Relaxed point defects in Ag6BiCO11 (Cc)

Each is one defect in a periodic cell, named by the atoms that it adds and removes. Nearby atoms may have rearranged, and its site needn't be the most stable one. Unless it was free, the lattice is the bulk crystal's, which may come from another functional.

One O vacancy (Ag36Bi6C6O65, net moment 1.1 μB), relaxed in r2SCAN+rVV10:
113
Lattice="-12.1988 0 0.0014 8.2737 0 11.4401 -6.0994 10.5695 0.0007" pbc="T T T"
Ag -6.003 0.033 0.004
Ag -6.005 3.496 0.009
Ag -15.273 5.385 0.02
Ag -12.279 7.119 0.025
Ag -9.173 8.712 0.007
O -16.065 10.137 0.031
O -14.18 8.998 0.302
O -3.366 2.777 0.36
O -9.889 6.054 0.39
O -6.941 1.767 0.461
O -13.308 5.447 0.48
O -7.203 8.658 0.451
O -5.923 3.814 2.045
O -5.921 6.824 2.017
O -12.007 10.349 2.043
O 0.18 0.33 2.075
O -9.449 1.814 2.1
O -12.017 3.294 2.082
O -3.339 5.334 2.066
O -12.045 7.352 2.069
O -9.437 8.858 2.05
Bi -7.082 1.781 2.846
Ag -4.035 3.551 2.836
Bi -13.187 5.304 2.846
Ag -10.146 7.087 2.835
Bi -7.084 8.835 2.828
Ag -4.041 0.04 2.883
Ag 2.042 0.067 2.886
Ag -0.972 1.806 2.923
Ag -10.153 3.55 2.925
Ag -7.081 5.322 2.869
Ag -4.046 7.084 2.876
Ag -13.205 8.853 2.863
O -8.262 6.857 3.627
O -4.757 8.866 3.636
O -2.158 0.292 3.673
O -4.756 1.82 3.662
O -2.185 3.309 3.684
O -8.244 3.81 3.657
O -10.855 5.354 3.66
O -2.147 7.323 3.65
O -14.376 10.367 3.655
O -5.535 6.182 4.879
O -11.651 9.744 4.926
O 0.534 2.714 4.989
O -7.043 1.752 5.326
O -0.944 5.282 5.33
O -7.04 8.785 5.308
Ag -5.014 1.746 5.739
C 1.067 1.798 5.708
Ag -8.063 3.514 5.723
Ag -1.948 3.524 5.749
C -5.037 5.327 5.694
Ag 1.085 5.285 5.716
Ag -8.049 7.034 5.693
Ag -1.953 7.046 5.722
C -11.134 8.848 5.681
Ag -5.013 8.782 5.708
Ag -14.157 10.566 5.716
Ag -8.057 10.557 5.736
O -9.903 8.923 6.048
O 0.395 0.754 6.05
O 2.287 1.89 6.102
O -5.732 4.326 6.107
O -9.081 5.29 6.105
O -3.829 5.447 6.122
O -11.827 7.846 6.094
O -2.981 8.813 6.111
O -2.974 1.769 6.281
O 4.34 0.187 7.774
O -5.247 1.692 7.809
O -7.876 3.234 7.814
O -1.759 3.712 7.812
O 0.845 5.224 7.777
O -1.779 6.762 7.818
O -7.854 7.226 7.753
O -5.257 8.743 7.786
O -7.884 10.298 7.807
Ag -5.963 10.546 8.544
Bi -2.932 1.723 8.552
Ag 3.199 1.713 8.593
Ag -5.974 3.501 8.562
Ag 0.135 3.473 8.618
Ag -2.963 5.249 8.57
Bi 3.168 5.25 8.569
Ag -5.998 7.021 8.617
Ag 0.102 6.969 8.586
Ag -9.043 8.75 8.56
Bi -2.933 8.772 8.571
Ag 0.121 10.499 8.601
O -0.582 1.705 9.339
O -4.105 3.741 9.336
O -10.195 10.245 9.335
O 2.023 0.222 9.392
O 2.049 3.204 9.412
O -6.693 5.259 9.416
O -4.119 6.77 9.429
O 1.969 7.236 9.371
O -0.597 8.711 9.4
O 4.924 0.757 10.827
O -7.666 8.022 10.759
O 0.147 5.064 10.861
O 3.192 5.282 11.004
O -2.911 8.802 11.007
O -1.706 3.901 11.24
C 5.509 1.767 11.327
O 6.841 1.766 11.346
C -1.037 5.049 11.321
C -7.101 9.014 11.318
Ag -3.879 0.072 11.397
Ag -0.941 1.744 11.427
Ag -3.883 3.458 11.426
Ag 2.099 6.982 11.426
